Relaxed point defects in HfZrO4 (P-4m2)

Each is one defect in a periodic cell, named by the atoms that it adds and removes. Nearby atoms may have rearranged, and its site needn't be the most stable one. Unless it was free, the lattice is the bulk crystal's, which may come from another functional.

One interstitial H atom (HHf24O96Zr24, charge +1), relaxed in r2SCAN:
145
Lattice="0 -7.1778 -10.4308 7.1778 10.7667 0 7.1778 -10.7667 0" pbc="T T T"
Hf 10.802 -10.821 -10.419
Hf 3.621 -10.699 -10.426
Hf 10.79 -7.208 -10.395
Hf 10.789 -3.543 -10.393
H 13.044 -5.38 -10.212
O 6.66 -16.144 -9.644
O 7.035 -12.492 -9.435
O 10.66 -9.023 -9.426
O 3.402 -8.875 -9.436
O 7.115 -8.946 -9.413
O 3.454 -5.374 -9.39
O 7.143 -5.378 -9.414
O 10.709 -5.376 -9.429
O 3.407 -1.878 -9.426
O 7.121 -1.81 -9.415
O 10.658 -1.729 -9.424
O 7.038 1.741 -9.439
O 8.918 -7.179 -8.859
O 5.291 -7.15 -8.866
O 5.294 -3.602 -8.865
O 8.918 -3.576 -8.857
O 8.6 -14.442 -8.831
O 8.858 -10.787 -8.846
O 5.212 -10.692 -8.842
O 12.339 -7.214 -8.777
O 1.431 -7.078 -8.836
O 12.342 -3.539 -8.777
O 5.216 -0.061 -8.842
O 8.856 0.033 -8.847
Zr 8.915 -12.589 -7.826
Zr 5.321 -12.514 -7.83
Zr 8.945 -8.988 -7.823
Zr 5.359 -8.932 -7.789
Zr 5.388 -5.375 -7.807
Zr 8.936 -5.379 -7.835
Zr 12.449 -5.377 -7.763
Zr 5.353 -1.819 -7.784
Zr 8.943 -1.767 -7.822
Zr 5.32 1.761 -7.827
Zr 8.915 1.837 -7.828
Zr 1.832 -5.376 -7.724
O 7.123 5.384 -6.863
O 7.116 -12.593 -6.788
O 7.151 -8.993 -6.789
O 10.719 -9.003 -6.765
O 3.541 -8.921 -6.798
O 7.16 -5.374 -6.778
O 3.539 -1.839 -6.793
O 7.149 -1.757 -6.781
O 10.72 -1.753 -6.763
O 7.118 1.838 -6.793
O 3.612 -5.375 -6.742
O 10.675 -5.373 -6.74
O 8.941 -10.81 -6.234
O 5.354 -10.744 -6.215
O 5.386 -7.183 -6.221
O 8.944 -7.197 -6.227
O 1.783 -3.624 -6.221
O 5.386 -3.57 -6.221
O 12.506 -3.613 -6.194
O 8.942 -3.549 -6.227
O 5.352 -0.012 -6.221
O 8.94 0.054 -6.237
O 5.327 3.627 -6.198
O 8.964 3.633 -6.225
Hf 7.147 -10.767 -5.212
Hf 3.582 -7.185 -5.199
Hf 7.169 -7.174 -5.198
Hf 10.717 -7.165 -5.196
Hf 3.58 -3.576 -5.195
Hf 7.167 -3.583 -5.199
Hf 10.714 -3.576 -5.2
Hf 14.307 -3.572 -5.239
Hf 3.548 0.022 -5.22
Hf 7.143 0.008 -5.214
Hf 10.722 -0.001 -5.228
Hf 7.129 3.601 -5.24
O 7.239 -12.57 -4.208
O 7.217 -8.972 -4.22
O 3.634 -5.385 -4.187
O 7.215 -5.375 -4.196
O 10.782 -5.367 -4.179
O 3.634 -1.776 -4.205
O 7.198 -1.787 -4.199
O 10.788 -1.777 -4.187
O 3.629 1.804 -4.194
O 7.19 1.818 -4.217
O 10.811 1.785 -4.209
O 7.217 5.399 -4.233
O 8.995 0.012 -3.654
O 5.424 -7.174 -3.633
O 9.017 -7.17 -3.639
O 1.888 -3.584 -3.642
O 5.416 -3.589 -3.637
O 9.008 -3.574 -3.64
O 12.611 -3.569 -3.632
O 1.852 0.01 -3.648
O 5.445 0.012 -3.642
O 12.632 -0.007 -3.628
O 5.433 3.613 -3.638
O 9.035 3.591 -3.648
Zr 5.424 -8.975 -2.613
Zr 9.023 -8.97 -2.612
Zr 5.398 -5.38 -2.601
Zr 9.04 -5.368 -2.607
Zr 1.862 -1.795 -2.628
Zr 5.44 -1.788 -2.62
Zr 9.023 -1.77 -2.606
Zr 12.586 -1.788 -2.595
Zr 5.461 1.811 -2.632
Zr 9.037 1.805 -2.608
Zr 5.445 5.406 -2.615
Zr 9.033 5.383 -2.622
O 7.24 -8.947 -1.619
O 3.621 -5.366 -1.557
O 7.218 -5.436 -1.571
O 10.84 -5.373 -1.561
O 3.654 -1.779 -1.572
O 7.226 -1.814 -1.562
O 10.804 -1.791 -1.56
O 3.662 1.81 -1.555
O 7.238 1.8 -1.568
O 10.804 1.793 -1.58
O 7.235 5.418 -1.574
O 7.228 9.051 -1.577
O 5.395 -7.184 -0.973
O 9.046 -7.151 -1.009
O 5.414 -3.589 -1.001
O 8.999 -3.621 -1.015
O 1.865 0.015 -1.017
O 5.449 0.009 -1.026
O 9.001 -0.013 -1.02
O 12.581 0.03 -0.97
O 5.455 3.599 -1.023
O 9.005 3.605 -1.019
O 5.421 7.197 -0.998
O 8.996 7.229 -1.018
Hf 7.26 -7.027 -0.07
Hf 0.087 -0.138 -0.067
Hf 7.223 -3.527 -0.012
Hf 3.685 0.045 -0.042
Hf 7.243 0.014 -0.007
Hf 3.69 3.561 -0.041
Hf 7.249 3.584 -0.007
Hf 7.23 7.126 -0.009

One interstitial H atom (HHf24O96Zr24, charge -1), relaxed in r2SCAN:
145
Lattice="0 -7.1778 -10.4308 7.1778 10.7667 0 7.1778 -10.7667 0" pbc="T T T"
Hf 7.173 -10.743 -10.404
Hf 10.757 -10.728 -10.408
Hf 7.17 -7.158 -10.383
Hf 7.175 -3.545 -10.399
O 3.727 -8.964 -9.475
O 10.659 -8.945 -9.45
O 10.618 -5.316 -9.46
O 7.134 1.82 -9.496
O 7.166 -16.18 -9.409
O 7.17 -12.582 -9.445
O 7.167 -8.962 -9.42
O 3.669 -5.334 -9.449
O 7.165 -5.346 -9.424
O 3.558 -1.774 -9.424
O 10.747 -1.765 -9.426
O 7.151 -1.721 -9.415
O 5.416 -10.784 -8.851
O 8.927 -10.772 -8.852
O 1.975 -7.143 -8.94
O 12.334 -7.091 -8.943
O 1.764 -3.617 -8.865
O 12.54 -3.606 -8.868
O 8.967 0.085 -8.868
O 5.401 -7.151 -8.844
O 8.926 -7.157 -8.843
O 5.397 -3.536 -8.848
O 8.893 -3.523 -8.838
O 5.315 0.068 -8.827
Zr 5.48 1.955 -7.865
Zr 5.365 -12.571 -7.83
Zr 8.947 -12.575 -7.84
Zr 5.316 -8.963 -7.829
Zr 8.995 -8.96 -7.82
Zr 1.738 -5.402 -7.828
Zr 12.581 -5.375 -7.812
Zr 5.347 -5.338 -7.843
Zr 8.97 -5.33 -7.845
Zr 5.357 -1.713 -7.809
Zr 8.953 -1.696 -7.83
Zr 8.771 1.924 -7.811
H 7.158 3.249 -7.796
O 7.156 -12.572 -6.802
O 3.495 -8.97 -6.827
O 7.16 -8.99 -6.8
O 10.821 -9.005 -6.802
O 3.535 -5.474 -6.82
O 7.159 -5.453 -6.804
O 10.78 -5.446 -6.814
O 3.539 -1.899 -6.814
O 7.169 -1.901 -6.791
O 10.757 -1.858 -6.809
O 7.105 1.327 -6.773
O 7.157 5.477 -6.737
O 5.347 -10.762 -6.24
O 8.962 -10.773 -6.243
O 5.35 -7.236 -6.221
O 8.976 -7.237 -6.222
O 5.348 -3.688 -6.216
O 8.972 -3.693 -6.207
O 1.776 -3.61 -6.221
O 12.54 -3.588 -6.222
O 8.979 -0.165 -6.183
O 5.408 3.545 -6.221
O 8.889 3.527 -6.209
O 5.32 -0.274 -6.126
Hf 7.158 -7.18 -5.267
Hf 7.158 -3.624 -5.259
Hf 7.165 -14.336 -5.221
Hf 7.153 -10.73 -5.241
Hf 3.556 -7.198 -5.242
Hf 10.757 -7.193 -5.228
Hf 3.559 -3.58 -5.217
Hf 10.756 -3.588 -5.211
Hf 7.148 -0.064 -5.191
Hf 3.554 0 -5.222
Hf 10.74 -0.005 -5.231
Hf 7.145 3.629 -5.135
O 7.173 -12.527 -4.236
O 7.169 -8.946 -4.21
O 3.52 -5.399 -4.234
O 7.168 -5.403 -4.212
O 10.821 -5.399 -4.227
O 7.177 -1.893 -4.18
O 3.544 -1.793 -4.209
O 10.775 -1.788 -4.212
O 3.621 1.78 -4.207
O 7.164 1.783 -4.226
O 10.716 1.779 -4.222
O 7.161 5.405 -4.177
O 5.325 -7.181 -3.654
O 9.025 -7.179 -3.652
O 1.785 0.024 -3.661
O 12.566 0.021 -3.659
O 1.763 -3.58 -3.647
O 5.315 -3.611 -3.643
O 9.034 -3.616 -3.631
O 12.565 -3.572 -3.638
O 5.432 -0.026 -3.606
O 8.917 -0.027 -3.628
O 5.417 3.587 -3.63
O 8.919 3.585 -3.629
Zr 5.369 -8.964 -2.616
Zr 8.989 -8.963 -2.614
Zr 5.379 -5.393 -2.619
Zr 8.971 -5.396 -2.605
Zr 1.799 -1.779 -2.638
Zr 5.394 -1.822 -2.597
Zr 8.953 -1.823 -2.601
Zr 12.544 -1.773 -2.626
Zr 5.403 1.777 -2.605
Zr 8.94 1.772 -2.614
Zr 5.372 5.396 -2.604
Zr 8.973 5.387 -2.609
O 7.175 -8.984 -1.579
O 3.592 -5.403 -1.591
O 7.173 -5.45 -1.591
O 10.759 -5.411 -1.582
O 7.175 -1.858 -1.558
O 3.59 -1.794 -1.593
O 10.752 -1.78 -1.584
O 3.601 1.773 -1.587
O 7.174 1.844 -1.568
O 10.743 1.778 -1.597
O 7.172 5.429 -1.565
O 7.172 8.967 -1.613
O 5.371 -7.211 -1.009
O 8.978 -7.209 -1.011
O 5.385 -3.62 -1.011
O 8.966 -3.62 -1.003
O 1.792 -0.002 -1.039
O 5.416 -0.002 -1.008
O 8.923 0.007 -1.015
O 12.554 0.004 -1.037
O 5.388 3.619 -1.004
O 8.958 3.635 -1.001
O 5.358 7.185 -1.006
O 8.985 7.183 -1.025
Hf 7.179 -10.736 -0.065
Hf 7.18 -7.179 -0.014
Hf 3.593 -3.552 -0.002
Hf 3.607 0.027 0
Hf 10.734 0.043 -0.01
Hf 3.609 3.624 -0.005
Hf 10.748 3.632 -0.015
Hf 7.182 7.186 -0.047

One interstitial H atom (HHf24O96Zr24, atomic moments summing to 0.7 μB), loosely relaxed in r2SCAN:
145
Lattice="0 -7.1778 -10.4308 7.1778 10.7667 0 7.1778 -10.7667 0" pbc="T T T"
Hf 7.177 -10.771 -10.428
Hf 3.595 -7.178 -10.428
Hf 7.177 -7.177 -10.428
Hf 10.76 -7.177 -10.427
Hf 7.177 -3.583 -10.425
Hf 7.176 0.005 -10.429
O 7.175 -16.17 -9.423
O 7.177 -12.571 -9.425
O 3.614 -8.984 -9.427
O 7.177 -8.974 -9.423
O 10.739 -8.985 -9.428
O 3.612 -5.37 -9.428
O 7.176 -5.38 -9.421
O 10.738 -5.368 -9.428
O 3.586 -1.795 -9.42
O 7.176 -1.785 -9.421
O 10.766 -1.794 -9.42
O 7.174 1.817 -9.427
O 5.393 -10.773 -8.857
O 8.96 -10.774 -8.858
O 1.9 -7.178 -8.882
O 5.385 -7.177 -8.858
O 8.968 -7.177 -8.857
O 12.446 -7.176 -8.879
O 1.79 -3.598 -8.858
O 5.391 -3.58 -8.855
O 8.961 -3.58 -8.855
O 12.563 -3.596 -8.857
O 5.383 0.01 -8.857
O 8.969 0.01 -8.858
Zr 5.383 -12.565 -7.822
Zr 8.971 -12.566 -7.821
Zr 5.381 -8.975 -7.828
Zr 8.973 -8.975 -7.828
Zr 1.794 -5.384 -7.824
Zr 5.382 -5.38 -7.827
Zr 8.973 -5.379 -7.828
Zr 12.561 -5.383 -7.823
Zr 5.382 -1.785 -7.819
Zr 8.971 -1.785 -7.819
Zr 5.383 1.798 -7.823
Zr 8.969 1.797 -7.821
H 7.172 3.569 -7.824
O 7.177 -12.563 -6.787
O 3.583 -8.971 -6.792
O 7.177 -8.969 -6.791
O 10.771 -8.97 -6.792
O 3.581 -5.392 -6.791
O 7.177 -5.387 -6.79
O 10.773 -5.391 -6.79
O 3.586 -1.8 -6.79
O 7.177 -1.799 -6.786
O 10.768 -1.799 -6.79
O 7.176 1.67 -6.771
O 7.178 5.472 -6.763
O 5.383 -10.765 -6.228
O 8.97 -10.765 -6.228
O 5.38 -7.179 -6.225
O 8.974 -7.178 -6.225
O 1.803 -3.576 -6.22
O 5.381 -3.596 -6.226
O 8.973 -3.596 -6.226
O 12.552 -3.577 -6.22
O 5.369 -0.026 -6.218
O 8.985 -0.025 -6.218
O 5.402 3.578 -6.221
O 8.952 3.576 -6.223
Hf 7.178 -14.349 -5.217
Hf 7.177 -10.763 -5.218
Hf 3.586 -7.18 -5.219
Hf 7.177 -7.178 -5.221
Hf 10.768 -7.18 -5.219
Hf 3.591 -3.587 -5.214
Hf 7.177 -3.591 -5.217
Hf 10.763 -3.588 -5.214
Hf 3.584 -0.003 -5.216
Hf 7.176 -0.005 -5.22
Hf 10.77 -0.003 -5.216
Hf 7.177 3.593 -5.183
O 7.177 -12.552 -4.206
O 7.177 -8.97 -4.209
O 3.584 -5.386 -4.209
O 7.177 -5.386 -4.207
O 10.77 -5.385 -4.209
O 3.587 -1.795 -4.204
O 7.177 -1.805 -4.203
O 10.767 -1.795 -4.204
O 3.591 1.794 -4.208
O 7.177 1.793 -4.201
O 10.763 1.794 -4.208
O 7.177 5.386 -4.196
O 5.376 -7.177 -3.647
O 8.977 -7.176 -3.647
O 1.791 -3.589 -3.641
O 5.379 -3.592 -3.643
O 8.975 -3.592 -3.643
O 12.563 -3.589 -3.641
O 1.795 0.002 -3.645
O 5.386 -0.001 -3.641
O 8.967 -0.001 -3.641
O 12.559 0.002 -3.645
O 5.386 3.591 -3.639
O 8.968 3.591 -3.639
Zr 5.379 -8.97 -2.612
Zr 8.975 -8.969 -2.613
Zr 5.384 -5.384 -2.609
Zr 8.969 -5.384 -2.609
Zr 1.797 -1.794 -2.611
Zr 5.386 -1.796 -2.608
Zr 8.968 -1.796 -2.608
Zr 12.557 -1.794 -2.611
Zr 5.385 1.792 -2.606
Zr 8.969 1.791 -2.606
Zr 5.382 5.386 -2.603
Zr 8.971 5.386 -2.603
O 7.177 -8.975 -1.578
O 3.59 -5.384 -1.575
O 7.177 -5.393 -1.573
O 10.764 -5.384 -1.575
O 3.59 -1.792 -1.575
O 7.177 -1.802 -1.57
O 10.764 -1.792 -1.575
O 3.59 1.793 -1.576
O 7.177 1.801 -1.57
O 10.765 1.793 -1.576
O 7.177 5.392 -1.567
O 7.177 8.975 -1.576
O 5.382 -7.181 -1.01
O 8.972 -7.181 -1.01
O 5.385 -3.593 -1.011
O 8.969 -3.594 -1.011
O 1.797 0.001 -1.018
O 5.391 0.001 -1.013
O 8.962 0.001 -1.013
O 12.558 0.001 -1.017
O 5.384 3.594 -1.008
O 8.97 3.594 -1.009
O 5.381 7.181 -1.008
O 8.972 7.18 -1.008
Hf 7.179 -10.765 -0.032
Hf 7.177 -7.183 -0.002
Hf 3.593 -3.591 -0.002
Hf 10.761 -3.591 -0.002
Hf 3.592 3.593 -0.003
Hf 10.762 3.593 -0.003
